Relaxed structures from a DFT study of a free-standing (110) film of 4 cation layers cut from tetragonal (P42/nmc) Hf0.5Zr0.5O2; indexed on a 3.6 × 3.6 × 5.2 Å cell, Hf and Zr in alternate planes, in-plane lattice relaxed, with areas as cut, bare

They can include metastable forms, forms that only their symmetry keeps from distorting, and reference structures, such as a clean host or a free molecule. Many lattices were held, and may come from another functional. Learned potentials proposed many of the starting structures, and made any amorphous part.

A film (4 Hf, 16 O and 4 Zr atoms), relaxed in r2SCAN+rVV10 with its symmetry held with the lattice free:
24
Lattice="4.9825 0 0 0 5.0587 0 0 0 23.8" pbc="T T F"
O 1.241 1.299 7
O 3.741 3.76 7
Zr 2.491 0 7.886
Hf 0 2.529 8.072
O 3.778 1.091 9
O 1.205 3.968 9
O 1.195 1.495 9.547
O 3.787 3.563 9.547
Zr 0 0 10.527
Hf 2.491 2.529 10.694
O 1.246 0.987 11.9
O 3.737 1.461 11.9
O 1.246 3.598 11.9
O 3.737 4.071 11.9
Hf 0 2.529 13.106
Zr 2.491 0 13.273
O 1.296 1.495 14.253
O 3.686 3.563 14.253
O 3.696 1.091 14.8
O 1.287 3.968 14.8
Hf 2.491 2.529 15.728
Zr 0 0 15.914
O 1.25 1.299 16.8
O 3.732 3.76 16.8
